Relaxed point defects in HfZr2C3 (P-3m1)

Each is one defect in a periodic cell, named by the atoms that it adds and removes. Nearby atoms may have rearranged, and its site needn't be the most stable one. Unless it was free, the lattice is the bulk crystal's, which may come from another functional.

One interstitial H atom (C21HHf7Zr14), relaxed in r2SCAN with the lattice free:
43
Lattice="0.0078 -0.0046 -8.1428 -8.2859 2.8652 0.0096 -1.6471 8.6247 0.0064" pbc="T T T"
C -1.63 0.956 -6.824
C -6.605 3.829 -6.826
C -3.284 3.829 -6.811
C -8.255 6.7 -6.814
C -4.941 6.706 -6.817
C -1.623 6.711 -6.819
C -6.595 9.578 -6.809
Zr -3.302 1.904 -5.457
Zr -8.225 4.765 -5.514
Zr -1.622 4.808 -5.457
Zr -4.935 4.787 -5.44
Zr -6.598 7.659 -5.438
Zr -3.284 7.667 -5.442
Zr -8.253 10.534 -5.435
C -8.267 2.87 -4.077
C -4.942 2.874 -4.078
C -1.674 2.901 -4.095
C -6.606 5.75 -4.075
C -3.287 5.743 -4.076
C -8.258 8.628 -4.066
C -4.942 8.618 -4.067
H -0.747 2.364 -3.728
Zr -1.672 0.903 -2.671
Zr -6.62 3.836 -2.713
Zr -3.303 3.842 -2.693
Zr -4.95 6.701 -2.709
Zr -1.629 6.714 -2.711
Zr -8.229 6.761 -2.659
Zr -6.603 9.593 -2.7
C -3.298 1.914 -1.335
C -8.27 4.791 -1.337
C -4.948 4.791 -1.331
C -1.632 4.802 -1.335
C -6.607 7.671 -1.329
C -3.297 7.665 -1.333
C -8.26 10.543 -1.326
Hf -8.267 2.865 -0.008
Hf -4.955 2.877 -0.007
Hf -1.638 2.88 -0.012
Hf -6.6 5.75 -0.006
Hf -3.294 5.752 -0.003
Hf -8.262 8.632 0.009
Hf -4.952 8.622 0.009

One interstitial He atom (C36HeHf12Zr24), relaxed in r2SCAN with the lattice free:
73
Lattice="-3.3213 -5.7525 8.1348 -6.6424 -0.0001 -8.1347 3.3212 -5.7525 -8.1348" pbc="T T T"
C -3.399 -5.799 -12.187
Zr -3.329 -7.668 -10.856
Zr -4.981 -4.807 -10.859
Zr -1.659 -4.795 -10.778
C -4.988 -6.717 -9.475
C -1.657 -6.703 -9.475
C -3.312 -3.843 -9.475
Hf -4.98 -8.639 -8.159
Hf -4.98 -2.886 -8.158
Hf -3.323 -5.758 -8.143
Hf 0.007 -5.755 -8.143
C -4.98 -10.548 -6.912
C -6.652 -7.677 -6.82
C -3.31 -7.676 -6.822
C 0.009 -7.667 -6.827
C -4.98 -4.803 -6.827
C -1.659 -4.795 -6.814
C 1.662 -4.785 -6.822
C -6.63 -1.927 -6.82
C -3.328 -1.925 -6.822
Zr -6.698 -9.555 -5.477
Zr -3.262 -9.557 -5.477
Zr -6.642 -3.846 -5.454
Zr -4.981 -1.026 -5.477
Zr -4.982 -6.714 -5.438
Zr -1.65 -6.706 -5.449
Zr 1.664 -6.713 -5.438
Zr -3.318 -3.847 -5.449
Zr -0.009 -3.832 -5.449
He -4.987 -10.544 -4.77
C -1.657 -8.628 -4.096
C -4.98 -8.539 -4.052
C -0.007 -5.757 -4.083
C -6.642 -5.745 -4.086
C -3.317 -5.745 -4.083
C -4.979 -2.88 -4.096
C -1.652 -2.883 -4.083
C -3.244 -0.045 -4.054
Zr -1.658 -10.557 -2.722
Zr -6.633 -7.665 -2.722
Zr -3.33 -7.664 -2.724
Zr -0.004 -7.675 -2.717
Zr -8.302 -4.795 -2.73
Zr -4.981 -4.788 -2.717
Zr -1.659 -4.795 -2.72
Zr -3.309 -1.913 -2.724
Zr 0.008 -1.922 -2.717
C -0.004 -9.586 -1.357
C -8.301 -6.719 -1.357
C -6.635 -3.833 -1.357
C -3.329 -9.592 -1.341
C -4.98 -6.704 -1.341
C -1.66 -6.714 -1.346
C -3.32 -3.834 -1.346
C 0.004 -3.836 -1.346
C -1.652 -0.964 -1.341
Hf -4.982 -8.625 -0.008
Hf -1.667 -8.626 -0.024
Hf -3.321 -5.752 -0.02
Hf 0.001 -5.755 -0.02
Hf -6.649 -5.75 -0.024
Hf -4.973 -2.873 -0.023
Hf -1.657 -2.877 -0.02
C -3.327 -7.667 1.308
C -4.979 -4.782 1.314
C -1.659 -4.795 1.312
Zr -4.981 -6.71 2.697
Zr -1.667 -6.706 2.681
Zr -3.31 -3.832 2.681
C -1.662 -8.63 4.039
C -3.311 -5.756 4.049
C -1.666 -2.884 4.048
Hf -3.312 -5.749 8.111

One interstitial Li atom (C36Hf12LiZr24), relaxed in r2SCAN with the lattice free:
73
Lattice="-3.325 -5.7591 8.1385 -6.65 0 -8.1385 3.325 -5.7591 -8.1385" pbc="T T T"
C -3.313 -5.754 -12.226
Zr -3.323 -7.679 -10.857
Zr -4.984 -4.804 -10.864
Zr -1.661 -4.8 -10.68
C -4.984 -6.725 -9.48
C -1.659 -6.722 -9.463
C -3.326 -3.841 -9.463
Hf -4.984 -8.647 -8.151
Hf -4.993 -2.901 -8.171
Hf -3.336 -5.769 -8.131
Hf 0.015 -5.767 -8.131
C -4.986 -10.559 -6.806
C -6.666 -7.671 -6.832
C -3.307 -7.672 -6.829
C 0.022 -7.67 -6.825
C -4.988 -4.823 -6.825
C -1.661 -4.8 -6.804
C 1.649 -4.79 -6.829
C -6.647 -1.941 -6.832
C -3.325 -1.939 -6.829
Zr -6.794 -9.513 -5.51
Zr -3.176 -9.517 -5.51
Zr -4.988 -1.13 -5.51
Zr -4.989 -6.732 -5.441
Zr -1.636 -6.702 -5.448
Zr 1.676 -6.717 -5.441
Zr -6.655 -3.872 -5.45
Zr -3.32 -3.871 -5.448
Zr -0.027 -3.828 -5.448
Li -4.986 -10.559 -4.765
C -3.334 -11.513 -4.088
C -4.986 -8.652 -4.088
C -1.639 -8.629 -4.087
C -6.65 -5.765 -4.083
C -3.323 -5.767 -4.079
C 0.007 -5.757 -4.079
C -8.306 -2.88 -4.083
C -4.987 -2.905 -4.087
C -1.667 -2.877 -4.079
Zr -1.662 -10.56 -2.718
Zr -6.648 -7.68 -2.718
Zr -3.328 -7.68 -2.725
Zr 0.012 -7.675 -2.714
Zr -8.311 -4.8 -2.71
Zr -4.987 -4.812 -2.714
Zr -1.661 -4.8 -2.717
Zr -3.321 -1.917 -2.725
Zr -0.008 -1.914 -2.714
C -3.323 -9.597 -1.325
C -0.001 -9.599 -1.347
C -8.31 -6.722 -1.347
C -4.992 -6.719 -1.342
C -1.664 -6.722 -1.349
C -6.647 -3.839 -1.347
C -3.324 -3.837 -1.349
C 0.005 -3.842 -1.349
C -1.657 -0.957 -1.342
Hf -4.987 -8.625 0.008
Hf -1.675 -8.623 -0.033
Hf -9.968 -5.755 -0.013
Hf -6.655 -5.758 -0.013
Hf -3.323 -5.76 -0.021
Hf 0.001 -5.76 -0.021
Hf -4.965 -2.877 -0.033
Hf -1.661 -2.882 -0.021
C -3.342 -7.667 1.314
C -4.969 -4.789 1.307
C -1.661 -4.8 1.314
Zr -4.995 -6.711 2.697
Zr -1.685 -6.699 2.689
Zr -3.293 -3.831 2.689
C -1.681 -8.627 4.051
C -3.327 -5.756 4.055

One interstitial Ni atom (C36Hf12NiZr24), relaxed in r2SCAN with the lattice free:
73
Lattice="-3.3331 -5.7731 8.1586 -6.6662 0 -8.1586 3.3331 -5.7731 -8.1586" pbc="T T T"
C -3.34 -5.779 -12.242
Zr -3.33 -7.701 -10.875
Zr -4.997 -4.817 -10.885
Zr -1.665 -4.812 -10.615
C -1.662 -6.751 -9.467
C -4.997 -6.742 -9.492
C -3.346 -3.845 -9.467
Hf -4.996 -8.667 -8.165
Hf -5.01 -2.919 -8.193
Hf -3.353 -5.788 -8.13
Hf 0.024 -5.786 -8.13
C -6.687 -7.675 -6.853
C -6.673 -1.957 -6.853
C -4.998 -10.585 -6.836
C -3.313 -7.679 -6.849
C 0.027 -7.689 -6.835
C -5.002 -4.839 -6.835
C -1.665 -4.812 -6.807
C 1.642 -4.806 -6.849
C -3.324 -1.952 -6.849
Zr -6.869 -9.502 -5.542
Zr -3.124 -9.506 -5.542
Zr -1.628 -6.708 -5.451
Zr -6.676 -3.898 -5.456
Zr -3.325 -3.896 -5.451
Zr -0.042 -3.832 -5.451
Zr -5.001 -1.201 -5.542
Zr -5.004 -6.752 -5.444
Zr 1.685 -6.734 -5.444
Ni -4.998 -10.585 -4.754
C -4.998 -8.652 -4.084
C -1.629 -8.64 -4.082
C -6.669 -5.779 -4.086
C -3.329 -5.78 -4.081
C 0.005 -5.77 -4.081
C -8.325 -2.89 -4.086
C -4.998 -2.93 -4.082
C -1.671 -2.887 -4.081
C 1.632 -2.867 -4.082
Zr -1.664 -10.583 -2.717
Zr -6.667 -7.699 -2.717
Zr -3.337 -7.697 -2.726
Zr 0.016 -7.693 -2.713
Zr -8.331 -4.812 -2.705
Zr -5 -4.828 -2.713
Zr -1.665 -4.812 -2.717
Zr -3.328 -1.922 -2.726
Zr -0.011 -1.916 -2.713
C -3.321 -9.613 -1.309
C -0.002 -9.621 -1.345
C -8.331 -6.741 -1.345
C -5.003 -6.735 -1.334
C -1.667 -6.737 -1.347
C 0.003 -3.851 -1.347
C -6.661 -3.848 -1.345
C -3.331 -3.848 -1.347
C -1.661 -0.96 -1.334
Hf -4.999 -8.635 0.028
Hf -1.686 -8.635 -0.035
Hf -9.993 -5.77 -0.007
Hf -6.671 -5.773 -0.007
Hf -3.332 -5.773 -0.017
Hf 0 -5.775 -0.017
Hf -4.965 -2.883 -0.035
Hf -1.663 -2.888 -0.017
C -3.353 -7.682 1.324
C -4.966 -4.804 1.306
C -1.665 -4.812 1.327
Zr -5.009 -6.723 2.715
Zr -1.701 -6.703 2.703
Zr -3.285 -3.836 2.703
C -6.657 -5.779 4.075
C -3.333 -5.768 4.072

One interstitial O atom (C36Hf12OZr24), relaxed in r2SCAN with the lattice free:
73
Lattice="-3.3296 -5.7628 8.1498 -6.6519 -0.0013 -8.1477 3.3271 -5.7609 -8.1495" pbc="T T T"
C -3.293 -5.865 -12.255
O -3.984 -3.453 -11.833
Zr -3.315 -7.681 -10.873
Zr -1.642 -4.808 -10.859
Zr -5.059 -4.885 -10.796
C -4.983 -6.732 -9.478
C -1.645 -6.711 -9.495
C -3.294 -3.852 -9.389
Hf -4.966 -8.633 -8.176
Hf -3.318 -5.757 -8.151
Hf 0.004 -5.762 -8.157
Hf -4.967 -2.886 -8.146
C -4.973 -10.566 -6.839
C -6.642 -7.689 -6.837
C -3.31 -7.679 -6.828
C 0.009 -7.682 -6.83
C -4.982 -4.802 -6.814
C -1.643 -4.811 -6.814
C 1.682 -4.796 -6.84
C -6.644 -1.926 -6.828
C -3.315 -1.916 -6.817
Zr -6.608 -9.625 -5.585
Zr -1.65 -6.718 -5.454
Zr -6.64 -3.842 -5.455
Zr -0.037 -3.847 -5.483
Zr -4.983 -0.964 -5.451
Zr -3.314 -9.592 -5.446
Zr -4.966 -6.728 -5.445
Zr 1.688 -6.729 -5.447
Zr -3.327 -3.84 -5.439
C -3.323 -11.517 -4.073
C -4.878 -8.607 -4.106
C -1.638 -8.644 -4.084
C -6.642 -5.753 -4.068
C -3.309 -5.756 -4.081
C 0.006 -5.769 -4.07
C -8.307 -2.887 -4.083
C -4.968 -2.893 -4.079
C -1.66 -2.871 -4.084
Zr -1.662 -10.554 -2.719
Zr -3.32 -7.678 -2.723
Zr -0.007 -7.697 -2.719
Zr -8.309 -4.782 -2.713
Zr -4.973 -4.775 -2.713
Zr -1.671 -4.804 -2.709
Zr -3.327 -1.916 -2.715
Zr -0.038 -1.894 -2.7
Zr -6.608 -7.569 -2.649
C -3.321 -9.608 -1.342
C 0.005 -9.602 -1.349
C -8.301 -6.711 -1.333
C -4.973 -6.71 -1.328
C -1.658 -6.722 -1.335
C 0.002 -3.853 -1.337
C -6.642 -3.835 -1.336
C -3.316 -3.839 -1.338
C -1.652 -0.961 -1.334
Hf -4.992 -8.642 -0.007
Hf -1.663 -8.641 -0.026
Hf -3.323 -5.757 -0.012
Hf -0.004 -5.764 0.007
Hf -6.642 -5.745 0.012
Hf -4.977 -2.876 -0.002
Hf -1.656 -2.873 -0.004
C -3.325 -7.676 1.325
C -4.978 -4.796 1.32
C -1.647 -4.799 1.325
Zr -4.987 -6.718 2.699
Zr -1.676 -6.676 2.671
Zr -3.324 -3.83 2.702
C -1.796 -8.559 4.014
C -3.327 -5.757 4.061
Hf -3.321 -5.772 8.123

One interstitial B atom (BC36Hf12Zr24), relaxed in r2SCAN with the lattice free:
73
Lattice="-3.3691 -5.7728 8.1458 -6.6459 -0.0095 -8.1148 3.3338 -5.7308 -8.1304" pbc="T T T"
C -3.332 -5.804 -12.189
Zr -3.292 -7.702 -10.887
Zr -5.018 -4.838 -10.811
Zr -1.667 -4.837 -10.832
C -4.98 -6.719 -9.491
C -1.654 -6.745 -9.475
C -3.335 -3.875 -9.452
Hf -4.664 -8.484 -8.26
Hf -0.015 -5.797 -8.133
Hf -3.291 -5.739 -8.135
Hf -5.007 -2.944 -8.132
Hf -1.702 -2.905 -8.14
B -6.403 -9.486 -7.575
C -5.183 -10.446 -6.906
C -6.621 -7.949 -6.914
C -3.284 -7.693 -6.781
C -0.013 -7.73 -6.8
C -5.019 -4.873 -6.797
C 1.588 -4.87 -6.781
C -1.684 -4.833 -6.799
C -6.677 -2.008 -6.797
C -3.359 -1.945 -6.802
Zr -3.359 -9.619 -5.424
Zr -4.998 -6.784 -5.427
Zr -1.668 -6.754 -5.416
Zr 1.633 -6.765 -5.435
Zr -6.678 -3.94 -5.432
Zr -3.344 -3.892 -5.432
Zr -0.033 -3.883 -5.433
Zr -5.021 -1.04 -5.435
Zr -6.757 -9.683 -5.288
C -5.037 -8.691 -4.052
C -1.697 -8.695 -4.05
C -6.697 -5.834 -4.068
C -3.363 -5.822 -4.08
C -5.007 -2.921 -4.093
C -1.692 -2.932 -4.071
C 1.638 -2.913 -4.068
C -3.332 -0.032 -4.079
C -0.025 -5.818 -4.049
Zr -1.734 -10.611 -2.697
Zr -6.702 -7.729 -2.68
Zr -3.374 -7.726 -2.707
Zr -0.02 -7.705 -2.695
Zr -8.336 -4.871 -2.681
Zr -5.003 -4.872 -2.713
Zr -1.688 -4.854 -2.705
Zr -3.342 -1.984 -2.712
Zr -0.032 -1.975 -2.721
C -6.63 -3.914 -1.369
C -1.688 -1.028 -1.351
C -3.389 -9.644 -1.329
C -8.376 -6.799 -1.313
C -5.052 -6.764 -1.322
C -1.715 -6.775 -1.328
C -3.348 -3.9 -1.338
C -0.027 -3.914 -1.335
C 0.015 -9.611 -1.107
Hf -1.86 -8.661 -0.012
Hf -6.696 -5.81 -0.015
Hf -3.374 -5.812 0.004
Hf -0.025 -5.819 -0.024
Hf -1.691 -2.976 -0.002
Hf -4.933 -2.935 0
Hf -0.071 -0.197 -0.03
C -3.397 -7.723 1.339
C -5.048 -4.861 1.333
C -1.69 -4.888 1.326
Zr -5.071 -6.767 2.701
Zr -1.746 -6.777 2.719
Zr -3.363 -3.904 2.726
C -3.362 -5.824 4.075
C -1.707 -2.955 4.075

One interstitial N atom (C36Hf12NZr24), relaxed in r2SCAN with the lattice free:
73
Lattice="-3.3105 -5.7406 8.1218 -6.7037 -0.0424 -8.1853 3.2766 -5.7665 -8.1539" pbc="T T T"
Hf -3.427 -5.811 -16.329
C -3.826 -6.042 -12.593
C -5.042 -2.944 -12.246
N -2.983 -5.531 -11.881
Zr -3.407 -7.766 -10.847
Zr -5.117 -4.8 -10.836
Zr -1.544 -4.708 -10.709
C -5.047 -6.743 -9.529
C -1.714 -6.731 -9.478
C -3.374 -3.844 -9.465
Hf -5.06 -8.662 -8.184
Hf -1.745 -8.662 -8.18
Hf -6.723 -5.793 -8.176
Hf -3.385 -5.772 -8.161
Hf -0.053 -5.771 -8.153
Hf -5.043 -2.908 -8.168
C -0.131 -7.735 -6.892
C -6.718 -1.978 -6.879
C -5.073 -10.58 -6.838
C -6.709 -7.717 -6.848
C -3.397 -7.696 -6.845
C -5.045 -4.824 -6.84
C -1.719 -4.805 -6.816
C 1.6 -4.81 -6.837
C -3.386 -1.931 -6.812
Zr 1.434 -6.837 -5.6
Zr -6.716 -9.559 -5.523
Zr -3.38 -9.606 -5.462
Zr -5.039 -6.729 -5.465
Zr -1.744 -6.734 -5.464
Zr -6.71 -3.875 -5.481
Zr -3.362 -3.861 -5.457
Zr -4.972 -1.017 -5.501
Zr -0.041 -3.849 -5.439
C -3.359 -11.513 -4.097
C -5.016 -8.625 -4.089
C -1.709 -8.641 -4.091
C -6.7 -5.78 -4.109
C -3.376 -5.759 -4.09
C -0.071 -5.77 -4.089
C -5.042 -2.871 -4.089
C -1.692 -2.887 -4.077
Zr -1.67 -10.547 -2.717
Zr -6.688 -7.683 -2.735
Zr -3.338 -7.655 -2.717
Zr -0.037 -7.676 -2.721
Zr -8.354 -4.827 -2.748
Zr -5.015 -4.819 -2.734
Zr -1.694 -4.8 -2.72
Zr -3.342 -1.925 -2.714
Zr -0.021 -1.91 -2.696
C -8.354 -6.734 -1.375
C -6.697 -3.845 -1.374
C -3.351 -3.85 -1.355
C -3.298 -9.552 -1.302
C -0.025 -9.587 -1.342
C -5.023 -6.709 -1.346
C -1.681 -6.714 -1.339
C -0.005 -3.847 -1.344
C -1.664 -0.968 -1.336
Hf -5.009 -8.612 0.005
Hf -1.671 -8.619 -0.003
Hf -6.675 -5.765 -0.038
Hf -3.347 -5.759 -0.015
Hf -1.683 -2.902 -0.033
C -3.348 -7.668 1.323
C -5.013 -4.805 1.309
C -1.67 -4.807 1.316
Zr -4.996 -6.712 2.692
Zr -1.675 -6.696 2.705
Zr -3.356 -3.86 2.688
C -3.324 -5.76 4.057
C -1.682 -2.899 4.059

One interstitial F atom (C36FHf12Zr24), relaxed in r2SCAN with the lattice free:
73
Lattice="-3.3275 -5.7634 8.1504 -6.655 0 -8.1504 3.3275 -5.7634 -8.1504" pbc="T T T"
C -3.519 -5.876 -12.155
Zr -3.345 -7.684 -10.863
Zr -4.998 -4.827 -10.866
Zr -1.662 -4.804 -10.77
C -5.005 -6.728 -9.476
C -1.662 -6.707 -9.477
C -3.311 -3.853 -9.477
Hf -4.991 -8.658 -8.171
Hf -4.986 -2.896 -8.168
Hf -3.332 -5.773 -8.142
Hf 0.012 -5.766 -8.142
C -4.99 -10.567 -7.041
C -6.673 -7.695 -6.818
C -3.31 -7.693 -6.823
C 0.004 -7.685 -6.831
C -4.991 -4.807 -6.831
C -1.662 -4.804 -6.817
C 1.663 -4.787 -6.823
C -6.636 -1.935 -6.818
C -3.34 -1.933 -6.823
Zr -6.72 -9.567 -5.481
Zr -3.258 -9.569 -5.481
Zr -6.656 -3.856 -5.454
Zr -4.991 -1.04 -5.481
Zr -4.993 -6.718 -5.431
Zr -1.653 -6.715 -5.445
Zr 1.661 -6.731 -5.431
Zr -3.322 -3.857 -5.445
Zr -0.012 -3.84 -5.445
F -4.99 -10.567 -4.749
C -1.663 -8.642 -4.103
C -0.021 -5.769 -4.079
C -6.659 -5.741 -4.083
C -3.318 -5.743 -4.079
C -4.986 -2.884 -4.103
C -1.647 -2.9 -4.079
C -4.99 -8.423 -4.005
C -3.133 -0.113 -4.005
Zr -1.654 -10.585 -2.713
Zr -6.642 -7.67 -2.713
Zr -3.342 -7.667 -2.716
Zr -0.016 -7.697 -2.707
Zr -8.317 -4.804 -2.74
Zr -4.991 -4.783 -2.707
Zr -1.662 -4.804 -2.715
Zr -3.302 -1.918 -2.716
Zr 0.02 -1.932 -2.707
C -0.008 -9.597 -1.356
C -8.32 -6.738 -1.356
C -6.64 -3.84 -1.356
C -3.342 -9.615 -1.327
C -4.985 -6.711 -1.325
C -1.66 -6.723 -1.332
C -3.325 -3.846 -1.332
C -0.001 -3.843 -1.332
C -1.652 -0.973 -1.325
Hf -4.994 -8.637 0.009
Hf -1.675 -8.643 -0.018
Hf -9.97 -5.76 -0.021
Hf -6.663 -5.758 -0.021
Hf -3.33 -5.762 -0.007
Hf 0.001 -5.77 -0.007
Hf -4.98 -2.874 -0.018
Hf -1.657 -2.88 -0.007
C -3.328 -7.683 1.319
C -4.988 -4.783 1.333
C -1.662 -4.804 1.326
Zr -4.982 -6.726 2.719
Zr -1.672 -6.716 2.696
Zr -3.314 -3.839 2.696
C -1.665 -8.649 4.048
C -3.302 -5.771 4.068
C -1.68 -2.9 4.068
